Relaxed structures: R-3m KErS2(10-14) on P63/mmc MoSe2(0001)

3 cells of KErS2(10-14) on 11 of MoSe2(0001), with [20-2-1] along [5-4-10]; the film is strained by +3.7% and −1.9% in the plane and −0.2% along its normal. The learned potential PET-MAD placed the film on the substrate, for up to three pairs of terminations. DFT then relaxed up to 6 Å on each side of the interface, with the rest of the substrate held and the rest of the film rigid, and the same atoms of each slab alone.

The interface (21 Er, 21 K, 44 Mo, 42 S and 88 Se atoms), relaxed in r2SCAN+rVV10:
216
Lattice="-1.655 8.5995 0 -11.5849 -2.8665 0 0 0 57.6" pbc="T T F"
Se -9.925 -1.911 6.751
Se -11.58 0.955 6.751
Se -8.27 0.955 6.751
Se -4.96 0.955 6.751
Se -1.65 0.955 6.751
Se -9.925 3.822 6.751
Se -6.615 3.822 6.751
Se -3.305 3.822 6.751
Se -8.27 6.688 6.751
Se -4.96 6.688 6.751
Se -1.65 6.688 6.751
Mo -11.582 -0.956 8.405
Mo -8.272 -0.956 8.405
Mo -4.962 -0.956 8.405
Mo -9.927 1.91 8.405
Mo -6.617 1.91 8.405
Mo -3.307 1.91 8.405
Mo -11.582 4.777 8.405
Mo -8.272 4.777 8.405
Mo -4.962 4.777 8.405
Mo -1.652 4.777 8.405
Mo -3.307 7.643 8.405
Se -9.928 -1.912 10.054
Se -11.582 0.954 10.054
Se -8.273 0.954 10.054
Se -4.963 0.954 10.054
Se -1.653 0.954 10.054
Se -9.928 3.821 10.054
Se -6.617 3.821 10.054
Se -3.308 3.821 10.054
Se -8.273 6.687 10.054
Se -4.963 6.687 10.054
Se -1.653 6.687 10.054
Se -11.585 -0.955 13.339
Se -8.275 -0.956 13.339
Se -4.965 -0.955 13.339
Se -9.93 1.911 13.339
Se -6.62 1.911 13.339
Se -3.31 1.911 13.339
Se -11.585 4.777 13.339
Se -8.275 4.778 13.339
Se -4.965 4.777 13.339
Se -1.655 4.777 13.339
Se -3.31 7.644 13.339
Mo -9.93 -1.911 14.998
Mo -11.585 0.956 14.998
Mo -8.275 0.956 14.998
Mo -4.965 0.956 14.998
Mo -1.655 0.956 14.998
Mo -9.93 3.822 14.998
Mo -6.62 3.822 14.998
Mo -3.31 3.822 14.998
Mo -8.275 6.689 14.998
Mo -4.965 6.689 14.998
Mo -1.655 6.689 14.998
Se -11.585 -0.955 16.657
Se -8.275 -0.956 16.657
Se -4.965 -0.955 16.657
Se -9.93 1.911 16.657
Se -6.62 1.911 16.657
Se -3.31 1.911 16.657
Se -11.585 4.777 16.657
Se -8.275 4.778 16.657
Se -4.965 4.777 16.657
Se -1.655 4.777 16.657
Se -3.31 7.644 16.657
Se -9.93 -1.911 19.902
Se -11.585 0.956 19.902
Se -8.275 0.956 19.902
Se -4.965 0.956 19.902
Se -1.655 0.956 19.902
Se -9.93 3.822 19.902
Se -6.62 3.822 19.902
Se -3.31 3.822 19.902
Se -8.275 6.689 19.902
Se -4.965 6.689 19.902
Se -1.655 6.689 19.902
Mo -11.585 -0.955 21.561
Mo -8.275 -0.956 21.561
Mo -4.965 -0.955 21.561
Mo -9.93 1.911 21.561
Mo -6.62 1.911 21.561
Mo -3.31 1.911 21.561
Mo -11.585 4.777 21.561
Mo -8.275 4.778 21.561
Mo -4.965 4.777 21.561
Mo -1.655 4.777 21.561
Mo -3.31 7.644 21.561
Se -9.93 -1.911 23.221
Se -11.585 0.956 23.221
Se -8.275 0.956 23.221
Se -4.965 0.956 23.221
Se -1.655 0.956 23.221
Se -9.93 3.822 23.221
Se -6.62 3.822 23.221
Se -3.31 3.822 23.221
Se -8.275 6.689 23.221
Se -4.965 6.689 23.221
Se -1.655 6.689 23.221
Se -11.59 -0.943 26.485
Se -8.288 -0.949 26.47
Se -4.972 -0.947 26.453
Se -9.946 1.915 26.486
Se -6.638 1.911 26.46
Se -3.315 1.918 26.466
Se -11.604 4.785 26.483
Se -8.296 4.778 26.459
Se -4.97 4.783 26.459
Se -1.656 4.787 26.488
Se -3.314 7.66 26.474
Mo -9.935 -1.905 28.136
Mo -8.282 0.958 28.134
Mo -4.977 0.962 28.116
Mo -1.668 0.969 28.135
Mo -9.946 3.833 28.134
Mo -6.635 3.827 28.106
Mo -3.323 3.823 28.123
Mo -8.276 6.691 28.108
Mo -4.978 6.699 28.112
Mo -1.675 6.702 28.143
Mo -11.592 0.959 28.15
Se -11.589 -0.96 29.799
Se -8.257 -0.96 29.782
Se -4.971 -0.946 29.769
Se -9.928 1.926 29.796
Se -6.624 1.923 29.77
Se -3.334 1.913 29.783
Se -11.605 4.787 29.8
Se -8.278 4.785 29.774
Se -4.986 4.786 29.762
Se -1.679 4.784 29.792
Se -3.345 7.662 29.79
K -11.675 1.992 32.917
K -7.825 2.947 32.906
K -3.94 3.894 32.915
S -9.367 -0.096 32.989
S -5.48 0.848 32.969
S -1.631 1.793 32.974
Er -10.88 -2.286 33.313
Er -7.025 -1.318 33.31
Er -3.151 -0.385 33.306
S -10.176 4.965 33.284
S -6.329 5.909 33.273
S -2.448 6.857 33.294
S -10.866 -2.399 35.917
S -7.003 -1.439 35.914
S -3.143 -0.491 35.911
K -9.335 0.608 36.013
K -5.473 1.56 36.001
K -1.612 2.515 36.003
Er -10.167 4.83 36.001
Er -6.308 5.782 35.995
Er -2.444 6.737 36.003
S -11.687 2.56 36.167
S -7.828 3.515 36.164
S -3.967 4.469 36.165
S -10.178 4.852 38.735
S -6.316 5.807 38.735
S -2.454 6.763 38.735
K -10.867 -1.747 38.913
K -7.005 -0.792 38.913
K -3.143 0.164 38.913
Er -11.695 2.552 38.913
Er -7.833 3.508 38.913
Er -3.971 4.463 38.913
S -9.349 1.209 39.091
S -5.488 2.164 39.091
S -1.626 3.12 39.091
S -11.754 2.531 41.642
S -7.892 3.487 41.642
S -4.031 4.442 41.642
Er -9.409 1.187 41.821
Er -5.548 2.143 41.821
Er -1.686 3.098 41.821
K -10.236 5.487 41.821
K -6.375 6.443 41.821
K -2.513 7.398 41.821
S -10.925 -1.112 41.999
S -7.064 -0.156 41.999
S -3.202 0.799 41.999
S -9.468 1.166 44.55
S -5.607 2.122 44.55
S -1.745 3.077 44.55
Er -10.985 -1.133 44.729
Er -7.124 -0.178 44.729
Er -3.262 0.778 44.729
K -11.812 3.167 44.728
K -7.951 4.122 44.728
K -4.089 5.078 44.728
S -10.295 6.123 44.907
S -6.433 7.078 44.907
S -2.572 8.034 44.907
S -10.988 -1.149 47.52
S -7.127 -0.193 47.52
S -3.265 0.762 47.52
K -9.467 1.742 47.682
K -5.605 2.697 47.682
S -11.807 3.75 47.744
K -1.744 3.653 47.682
S -7.946 4.705 47.744
S -4.084 5.661 47.744
Er -10.303 6.112 47.687
Er -6.441 7.068 47.687
Er -2.579 8.023 47.687
Er -11.797 3.613 50.39
Er -7.935 4.568 50.39
Er -4.073 5.524 50.39
S -10.285 5.972 50.438
S -6.423 6.928 50.438
S -2.561 7.883 50.438
K -10.975 -0.596 50.769
K -7.114 0.36 50.769
K -3.252 1.315 50.769
S -9.467 2.382 50.772
S -5.605 3.337 50.772
S -1.744 4.293 50.772

The strained slab of R-3m KErS2(10-14) alone (21 Er, 21 K and 42 S atoms), relaxed in r2SCAN+rVV10:
84
Lattice="-1.655 8.5995 0 -11.5849 -2.8665 0 0 0 32" pbc="T T F"
S -9.348 -0.121 7.119
S -5.486 0.834 7.118
S -1.625 1.79 7.117
K -11.693 1.956 7.089
K -7.832 2.91 7.092
K -3.97 3.867 7.086
Er -10.883 -2.28 7.517
Er -7.021 -1.324 7.517
Er -3.16 -0.369 7.517
S -10.19 4.948 7.457
S -6.328 5.904 7.457
S -2.466 6.859 7.457
S -10.871 -2.415 10.111
S -7.01 -1.46 10.111
S -3.148 -0.504 10.111
K -9.345 0.586 10.178
K -5.483 1.542 10.178
K -1.622 2.498 10.176
Er -10.174 4.805 10.18
Er -6.312 5.761 10.18
Er -2.45 6.716 10.18
S -11.696 2.539 10.343
S -7.834 3.494 10.344
S -3.973 4.45 10.343
S -10.183 4.817 12.919
S -6.321 5.772 12.919
S -2.46 6.728 12.919
K -10.872 -1.782 13.097
K -7.01 -0.827 13.097
K -3.149 0.129 13.097
Er -11.7 2.517 13.098
Er -7.838 3.473 13.098
Er -3.977 4.428 13.098
S -9.354 1.174 13.276
S -5.493 2.129 13.276
S -1.631 3.085 13.276
S -11.759 2.496 15.827
S -7.898 3.452 15.827
S -4.036 4.407 15.827
Er -9.415 1.152 16.005
Er -5.553 2.108 16.005
Er -1.691 3.063 16.005
K -10.241 5.452 16.005
K -6.38 6.408 16.005
K -2.518 7.363 16.005
S -10.931 -1.147 16.183
S -7.069 -0.191 16.183
S -3.208 0.764 16.183
S -9.474 1.131 18.735
S -5.612 2.087 18.735
S -1.751 3.042 18.735
Er -10.991 -1.168 18.913
Er -7.129 -0.213 18.913
Er -3.267 0.743 18.913
K -11.818 3.132 18.913
K -7.956 4.087 18.913
K -4.094 5.043 18.913
S -10.3 6.088 19.091
S -6.439 7.043 19.091
S -2.577 7.999 19.091
S -10.994 -1.184 21.705
S -7.132 -0.228 21.705
S -3.27 0.727 21.705
K -9.472 1.707 21.866
K -5.61 2.662 21.866
K -1.749 3.618 21.866
S -11.813 3.715 21.929
S -7.951 4.67 21.929
S -4.09 5.626 21.929
Er -10.308 6.077 21.871
Er -6.446 7.033 21.871
Er -2.585 7.988 21.871
Er -11.802 3.578 24.575
Er -7.94 4.533 24.575
Er -4.079 5.489 24.575
S -10.29 5.937 24.622
S -6.428 6.893 24.622
S -2.567 7.848 24.622
K -10.98 -0.631 24.954
K -7.119 0.325 24.954
K -3.257 1.28 24.954
S -9.472 2.347 24.957
S -5.611 3.302 24.957
S -1.749 4.258 24.957
